Relaxed structures: Pm-3m YB6(110) on Fm-3m PbTe(110)

4 cells of YB6(110) on 3 of PbTe(110), with [001] along [1-1-2]; the film is strained by −2.5% and −2.5% in the plane and +1.8% along its normal. The learned potential PET-MAD placed the film on the substrate, for up to three pairs of terminations. DFT then relaxed up to 6 Å on each side of the interface, with the rest of the substrate held and the rest of the film rigid, and the same atoms of each slab alone.

The interface (96 B, 30 Pb, 30 Te and 16 Y atoms), relaxed in r2SCAN+rVV10:
172
Lattice="4.6017 6.5078 0 -9.2034 6.5078 0 0 0 48" pbc="T T F"
Te -6.905 6.439 7.276
Te -2.303 6.439 7.276
Te 2.298 6.439 7.276
Pb -2.302 3.416 7.453
Pb 2.299 3.416 7.453
Pb -2.302 9.924 7.453
Pb -4.602 6.506 9.384
Pb 0 6.506 9.384
Pb 4.601 6.506 9.384
Te -0.003 3.228 9.506
Te -4.604 9.736 9.506
Te -0.003 9.736 9.506
Pb -2.301 3.254 11.917
Pb 2.301 3.254 11.917
Te -6.902 6.508 11.917
Te -2.301 6.508 11.917
Te 2.301 6.508 11.917
Pb -2.301 9.762 11.917
Pb 0 0 14.218
Te -4.602 3.254 14.218
Te 0 3.254 14.218
Pb -4.602 6.508 14.218
Pb 0 6.508 14.218
Te -4.602 9.762 14.218
Pb -2.301 3.254 16.519
Pb 2.301 3.254 16.519
Te -6.902 6.508 16.519
Te -2.301 6.508 16.519
Te 2.301 6.508 16.519
Pb -2.301 9.762 16.519
Pb 0 0 18.82
Te -4.602 3.254 18.82
Te 0 3.254 18.82
Pb -4.602 6.508 18.82
Pb 0 6.508 18.82
Te -4.602 9.762 18.82
Pb -2.301 3.254 21.121
Pb 2.301 3.254 21.121
Te -6.902 6.508 21.121
Te -2.301 6.508 21.121
Te 2.301 6.508 21.121
Pb -2.301 9.762 21.121
Pb 0 0 23.422
Te -4.602 3.254 23.422
Te 0 3.254 23.422
Pb -4.602 6.508 23.422
Pb 0 6.508 23.422
Te -4.602 9.762 23.422
Pb -2.381 3.26 25.637
Te -2.197 6.471 25.637
Pb -6.835 9.748 25.63
Te -7.015 6.539 25.676
Te 2.303 6.504 25.828
Pb -2.304 9.759 25.87
Pb -4.615 6.513 27.713
Te -0.028 3.248 27.943
Pb 0.175 6.518 28.075
Pb 4.372 6.473 28.142
Te -0.223 9.674 28.114
Te -4.456 9.822 28.066
B -1.636 9.445 29.953
B -3.116 9.997 29.954
B -0.697 3.653 30.149
B 0.507 2.759 30.157
B -4.106 6.041 30.243
B 2.821 6.029 30.159
B -5.309 6.873 30.226
B 1.61 6.895 30.176
B 0.586 7.676 31.14
B -5.368 11.747 31.129
B -1.685 4.371 31.163
B -3.062 5.311 31.161
B -6.34 7.606 31.156
B -7.714 8.549 31.174
B -0.797 8.709 31.178
B -3.981 10.717 31.174
Y -1.268 1.59 31.934
Y 1.09 4.825 31.936
Y -5.84 4.861 31.912
Y -3.554 8.058 31.897
B -1.697 5.852 32.047
B -0.801 7.17 32.01
B -3.989 12.254 32.014
B -3.057 3.876 32.086
B -7.695 7.064 32.051
B -6.332 9.039 32.084
B 0.621 9.093 32.092
B -5.407 10.328 32.078
B -1.647 4.368 32.931
B -3.068 5.347 32.947
B -6.323 7.568 32.946
B 0.586 7.604 32.931
B -7.74 8.549 32.938
B -0.805 8.619 32.935
B -3.987 10.799 32.931
B -5.379 11.812 32.927
B -0.792 3.709 34.149
B -3.991 5.958 34.145
B 2.916 5.958 34.129
B -5.407 6.945 34.142
B 1.488 6.941 34.13
B 0.598 2.689 34.153
B -1.695 9.209 34.158
B -3.105 10.2 34.156
B -0.801 2.225 35.016
Y -3.55 3.194 35.018
B 0.602 4.169 35.022
B -5.388 5.47 35.018
B 1.518 5.468 35.011
Y -8.161 6.447 35.027
Y -1.246 6.45 35.028
B -4.014 7.431 35.023
B 2.885 7.432 35.012
B -3.09 8.724 35.022
Y -5.859 9.696 35.022
B -1.711 10.684 35.023
B 0.603 2.701 35.896
B -0.807 3.693 35.891
B -3.998 5.955 35.896
B 2.904 5.955 35.896
B -5.409 6.947 35.891
B 1.494 6.947 35.891
B -1.698 9.209 35.896
B -3.108 10.201 35.891
B -1.691 4.319 37.085
B -3.111 5.324 37.085
B -6.293 7.573 37.085
B 0.61 7.573 37.085
B -7.713 8.578 37.085
B -0.81 8.578 37.085
B -3.992 10.827 37.085
B -5.412 11.832 37.085
B -3.093 3.844 37.934
B -1.711 5.798 37.935
B -7.694 7.098 37.934
B -0.792 7.098 37.934
B -6.313 9.052 37.935
B 0.589 9.052 37.935
B -5.393 10.352 37.934
B -4.012 12.306 37.935
Y -1.23 1.578 38.087
Y -5.832 4.832 38.087
Y 1.071 4.832 38.087
Y -3.531 8.086 38.087
B -1.675 4.309 38.835
B -3.127 5.335 38.834
B -6.277 7.563 38.835
B 0.625 7.563 38.835
B -7.729 8.588 38.834
B -0.826 8.588 38.834
B -3.976 10.817 38.835
B -5.428 11.842 38.834
B 0.638 2.67 40.124
B -0.84 3.72 40.126
B -3.964 5.924 40.124
B 2.938 5.924 40.124
B -5.442 6.973 40.126
B 1.461 6.973 40.126
B -1.663 9.178 40.124
B -3.141 10.227 40.126
Y -3.562 3.2 40.429
Y -8.164 6.454 40.429
Y -1.262 6.454 40.429
Y -5.863 9.708 40.429
B -0.812 2.19 40.756
B 0.613 4.197 40.757
B -5.413 5.444 40.756
B 1.489 5.444 40.756
B -3.989 7.451 40.757
B 2.913 7.451 40.757
B -3.113 8.698 40.756
B -1.688 10.705 40.757

The strained slab of Pm-3m YB6(110) alone (96 B and 16 Y atoms), relaxed in r2SCAN+rVV10:
112
Lattice="4.6017 6.5078 0 -9.2034 6.5078 0 0 0 24" pbc="T T F"
B 0.477 2.77 6.676
B -0.729 3.622 6.675
B -4.125 6.024 6.676
B 2.777 6.024 6.676
B -5.33 6.876 6.675
B 1.572 6.876 6.675
B -1.824 9.278 6.676
B -3.03 10.13 6.675
B -1.729 4.328 7.67
B -3.127 5.317 7.672
B -6.33 7.582 7.67
B 0.572 7.582 7.67
B -7.728 8.571 7.672
B -0.826 8.571 7.672
B -4.029 10.836 7.67
B -5.427 11.824 7.672
Y -1.276 1.569 8.315
Y -5.878 4.823 8.315
Y 1.025 4.823 8.315
Y -3.577 8.077 8.315
B -3.119 3.843 8.574
B -1.736 5.8 8.575
B -7.721 7.097 8.574
B -0.818 7.097 8.574
B -6.337 9.054 8.575
B 0.565 9.054 8.575
B -5.42 10.351 8.574
B -4.036 12.308 8.575
B -1.724 4.323 9.447
B -3.131 5.318 9.449
B -6.325 7.577 9.447
B 0.577 7.577 9.447
B -7.732 8.572 9.449
B -0.83 8.572 9.449
B -4.024 10.831 9.447
B -5.431 11.826 9.449
B 0.575 2.693 10.658
B -0.832 3.688 10.656
B -4.026 5.947 10.658
B 2.876 5.947 10.658
B -5.434 6.942 10.656
B 1.469 6.942 10.656
B -1.726 9.2 10.658
B -3.133 10.196 10.656
B -0.82 2.212 11.53
Y -3.581 3.189 11.519
B 0.561 4.168 11.532
B -5.422 5.466 11.53
B 1.481 5.466 11.53
Y -8.183 6.443 11.519
Y -1.281 6.443 11.518
B -4.04 7.422 11.532
B 2.862 7.422 11.532
B -3.121 8.72 11.53
Y -5.882 9.697 11.519
B -1.74 10.676 11.532
B 0.574 2.695 12.406
B -0.837 3.687 12.401
B -4.028 5.949 12.406
B 2.875 5.949 12.406
B -5.438 6.941 12.401
B 1.464 6.941 12.401
B -1.727 9.203 12.406
B -3.137 10.195 12.401
B 1.461 2.065 13.595
B -1.72 4.313 13.595
B -3.141 5.318 13.595
B 3.762 5.318 13.595
B -6.322 7.567 13.595
B 0.58 7.567 13.595
B -0.84 8.572 13.595
B -4.021 10.821 13.595
B -3.122 3.838 14.444
B -1.741 5.792 14.445
B -7.724 7.092 14.444
B -0.821 7.092 14.444
B -6.343 9.046 14.445
B 0.56 9.046 14.445
B -5.423 10.346 14.444
B -4.042 12.3 14.445
Y -1.259 1.572 14.597
Y -5.861 4.826 14.597
Y 1.042 4.826 14.597
Y -3.56 8.08 14.597
B 1.445 2.075 15.344
B -1.705 4.303 15.345
B -3.156 5.329 15.344
B 3.746 5.328 15.344
B -6.307 7.557 15.345
B 0.596 7.557 15.345
B -0.855 8.582 15.344
B -4.006 10.811 15.345
B 0.608 2.664 16.634
B -0.869 3.713 16.636
B -3.994 5.918 16.634
B 2.909 5.918 16.634
B -5.471 6.967 16.636
B 1.431 6.967 16.636
B -1.693 9.172 16.634
B -3.17 10.221 16.636
Y -3.592 3.194 16.939
Y -8.194 6.448 16.939
Y -1.291 6.448 16.939
Y -5.893 9.702 16.939
B -0.841 2.184 17.266
B 0.583 4.191 17.267
B -5.443 5.438 17.266
B 1.46 5.438 17.266
B -4.019 7.445 17.267
B 2.884 7.445 17.267
B -3.142 8.692 17.266
B -1.718 10.699 17.267

The interface (96 B, 30 Pb, 30 Te and 16 Y atoms), relaxed in r2SCAN+rVV10:
172
Lattice="4.6017 6.5078 0 -9.2034 6.5078 0 0 0 48" pbc="T T F"
Te -6.905 6.439 7.096
Te -2.303 6.439 7.096
Te 2.298 6.439 7.096
Pb -2.302 3.416 7.273
Pb 2.299 3.416 7.273
Pb -2.302 9.924 7.273
Pb -4.602 6.506 9.203
Pb 0 6.506 9.203
Pb 4.601 6.506 9.203
Te -0.003 3.228 9.326
Te -4.604 9.736 9.326
Te -0.003 9.736 9.326
Pb -2.301 3.254 11.737
Pb 2.301 3.254 11.737
Te -6.902 6.508 11.737
Te -2.301 6.508 11.737
Te 2.301 6.508 11.737
Pb -2.301 9.762 11.737
Pb 0 0 14.038
Te -4.602 3.254 14.038
Te 0 3.254 14.038
Pb -4.602 6.508 14.038
Pb 0 6.508 14.038
Te -4.602 9.762 14.038
Pb -2.301 3.254 16.338
Pb 2.301 3.254 16.338
Te -6.902 6.508 16.338
Te -2.301 6.508 16.338
Te 2.301 6.508 16.338
Pb -2.301 9.762 16.338
Pb 0 0 18.639
Te -4.602 3.254 18.639
Te 0 3.254 18.639
Pb -4.602 6.508 18.639
Pb 0 6.508 18.639
Te -4.602 9.762 18.639
Pb -2.301 3.254 20.94
Pb 2.301 3.254 20.94
Te -6.902 6.508 20.94
Te -2.301 6.508 20.94
Te 2.301 6.508 20.94
Pb -2.301 9.762 20.94
Pb 0 0 23.241
Te -4.602 3.254 23.241
Te 0 3.254 23.241
Pb -4.602 6.508 23.241
Pb 0 6.508 23.241
Te -4.602 9.762 23.241
Pb -2.362 3.253 25.495
Te -6.944 6.488 25.475
Te -2.273 6.5 25.602
Te 2.331 6.482 25.612
Pb -6.843 9.693 25.63
Pb -2.355 9.841 25.603
Pb 0.023 6.697 27.582
Te -4.506 3.206 27.718
Te -0.039 3.337 27.753
Pb -4.564 6.534 27.848
Te -4.692 9.757 27.929
Pb -0.268 0.361 28.034
B 0.375 3.142 30.062
B -4.043 6.375 30.346
B -1.136 1.125 30.395
B 1.314 4.376 30.471
B 2.601 6.336 30.458
B -3.168 7.605 30.543
B -5.639 4.399 30.56
Y -6.001 8.719 30.634
Y -3.575 11.694 30.649
Y -1.432 5.387 30.706
Y 0.799 8.74 30.664
B -1.895 9.661 30.664
B 0.436 1.603 30.879
B -5.574 5.985 30.932
B -1.019 2.686 30.981
B -4.14 4.875 31.033
B 2.718 4.836 31.163
B 1.214 5.836 31.201
B -1.783 8.132 31.189
B -3.298 9.083 31.222
B -6.425 6.56 32.294
B -7.917 7.56 32.265
B -1.802 3.265 32.361
B -3.308 4.301 32.379
B -4.168 9.723 32.447
B -5.585 10.775 32.408
B 0.431 6.494 32.461
B -0.971 7.522 32.457
Y 3.192 7.002 32.935
Y -3.733 7.011 33.114
B -3.239 2.791 33.236
B -7.849 6.053 33.17
B -6.521 8.023 33.227
B -1.888 4.749 33.271
B -0.977 6.056 33.336
B 0.443 7.991 33.302
B -5.587 9.312 33.309
Y -1.43 10.253 33.295
B -4.167 11.248 33.255
Y 0.868 3.787 33.358
B -1.857 3.271 34.135
B -3.271 4.248 34.146
B -6.476 6.537 34.084
B -7.915 7.522 34.072
B 0.433 6.524 34.194
B -0.955 7.531 34.196
B -4.19 9.794 34.186
B -5.577 10.804 34.157
B 0.43 1.63 35.336
B -4.168 4.895 35.348
B -5.591 5.908 35.332
B -0.98 2.64 35.35
B 2.738 4.914 35.36
B 1.324 5.899 35.376
B -1.868 8.158 35.368
B -3.287 9.154 35.367
B -0.965 1.166 36.23
B 0.418 3.123 36.229
B -5.567 4.42 36.23
B 1.335 4.42 36.23
B -4.184 6.377 36.229
B 2.718 6.377 36.229
B -3.266 7.673 36.23
B -1.883 9.63 36.229
Y -1.413 5.418 36.435
Y -6.015 8.672 36.435
Y 0.887 8.672 36.435
Y -3.714 11.926 36.435
B 0.43 1.65 37.103
B -0.974 2.642 37.101
B -4.172 4.904 37.103
B 2.731 4.904 37.103
B -5.576 5.896 37.101
B 1.327 5.896 37.101
B -1.871 8.158 37.103
B -3.275 9.15 37.101
B -1.87 3.283 38.284
B -3.267 4.272 38.285
B -6.472 6.537 38.284
B 0.431 6.537 38.284
B -7.869 7.526 38.285
B -0.966 7.526 38.285
B -4.171 9.791 38.284
B -5.568 10.78 38.285
B -3.26 2.802 39.154
B -1.88 4.754 39.154
B -7.862 6.055 39.154
B -0.959 6.055 39.154
B -6.482 8.008 39.154
B 0.421 8.008 39.154
B -5.561 9.309 39.154
B -4.181 11.262 39.154
Y 0.873 3.787 39.369
Y -3.728 7.04 39.369
Y 3.174 7.04 39.369
Y -1.427 10.294 39.369
B -1.886 3.295 40.075
B -3.254 4.262 40.072
B -6.487 6.549 40.075
B 0.415 6.549 40.075
B -7.856 7.515 40.072
B -0.953 7.515 40.072
B -4.186 9.803 40.075
B -5.555 10.769 40.072
B 0.327 1.729 41.03
B -0.866 2.574 41.033
B -4.274 4.983 41.03
B 2.628 4.983 41.03
B -5.468 5.827 41.033
B 1.434 5.827 41.033
B -1.973 8.237 41.03
B -3.167 9.081 41.033

The strained slab of Pm-3m YB6(110) alone (96 B and 16 Y atoms), relaxed in r2SCAN+rVV10:
112
Lattice="4.6017 6.5078 0 -9.2034 6.5078 0 0 0 24" pbc="T T F"
B -1.068 1.123 6.682
B 0.347 3.125 6.682
B -5.67 4.377 6.681
B 1.233 4.378 6.683
B -4.254 6.378 6.681
B 2.648 6.378 6.682
B -3.368 7.632 6.681
B -1.955 9.632 6.681
Y -1.512 5.379 6.986
Y -6.115 8.634 6.986
Y 0.789 8.633 6.986
Y -3.814 11.888 6.986
B 0.382 1.599 7.317
B -1.103 2.649 7.318
B -4.22 4.852 7.317
B 2.683 4.853 7.319
B -5.704 5.903 7.318
B 1.198 5.902 7.32
B -1.919 8.107 7.319
B -3.404 9.156 7.32
B -1.925 3.232 8.642
B -3.397 4.272 8.642
B -6.527 6.486 8.642
B 0.376 6.486 8.643
B -7.998 7.526 8.642
B -1.096 7.526 8.643
B -4.226 9.74 8.643
B -5.697 10.78 8.643
Y 0.804 3.755 9.348
Y -3.799 7.008 9.347
Y 3.105 7.009 9.348
Y -1.498 10.261 9.348
B -3.349 2.777 9.51
B -1.971 4.726 9.508
B -7.951 6.031 9.51
B -1.049 6.031 9.51
B -6.573 7.98 9.509
B 0.33 7.981 9.509
B -5.65 9.285 9.51
B -4.272 11.234 9.509
B -1.961 3.259 10.4
B -3.358 4.247 10.4
B -6.563 6.513 10.4
B 0.339 6.513 10.401
B -7.96 7.501 10.4
B -1.057 7.501 10.4
B -4.262 9.767 10.401
B -5.659 10.755 10.4
B 0.35 1.63 11.594
B -1.062 2.628 11.594
B -4.252 4.884 11.594
B 2.651 4.884 11.594
B -5.664 5.882 11.594
B 1.239 5.882 11.594
B -1.951 8.138 11.594
B -3.363 9.136 11.594
B -1.048 1.151 12.466
B 0.335 3.108 12.464
B -5.65 4.405 12.466
B 1.253 4.405 12.466
B -4.267 6.362 12.464
B 2.636 6.362 12.464
B -3.349 7.659 12.466
B -1.966 9.615 12.464
Y -1.496 5.403 12.67
Y -6.098 8.657 12.67
Y 0.805 8.657 12.67
Y -3.797 11.911 12.67
B 0.347 1.635 13.338
B -1.057 2.627 13.336
B -4.254 4.889 13.338
B 2.648 4.889 13.338
B -5.658 5.881 13.336
B 1.244 5.881 13.336
B -1.953 8.143 13.338
B -3.357 9.135 13.336
B -1.952 3.268 14.519
B -3.349 4.257 14.52
B -6.554 6.522 14.519
B 0.348 6.522 14.519
B -7.951 7.511 14.52
B -1.049 7.511 14.52
B -4.253 9.776 14.519
B -5.65 10.764 14.52
B -3.342 2.787 15.389
B -1.963 4.739 15.39
B -7.944 6.04 15.389
B -1.041 6.04 15.389
B -6.564 7.993 15.39
B 0.338 7.993 15.39
B -5.643 9.294 15.389
B -4.263 11.247 15.39
Y 0.791 3.772 15.605
Y -3.811 7.026 15.605
Y 3.092 7.025 15.605
Y -1.51 10.279 15.605
B -1.968 3.28 16.31
B -3.337 4.247 16.308
B -6.57 6.534 16.31
B 0.333 6.534 16.31
B -7.938 7.5 16.308
B -1.036 7.5 16.308
B -4.269 9.788 16.31
B -5.638 10.754 16.308
B 0.245 1.714 17.265
B -0.949 2.559 17.268
B -4.357 4.968 17.265
B 2.546 4.968 17.265
B -5.551 5.812 17.268
B 1.352 5.812 17.268
B -2.056 8.222 17.265
B -3.25 9.066 17.268
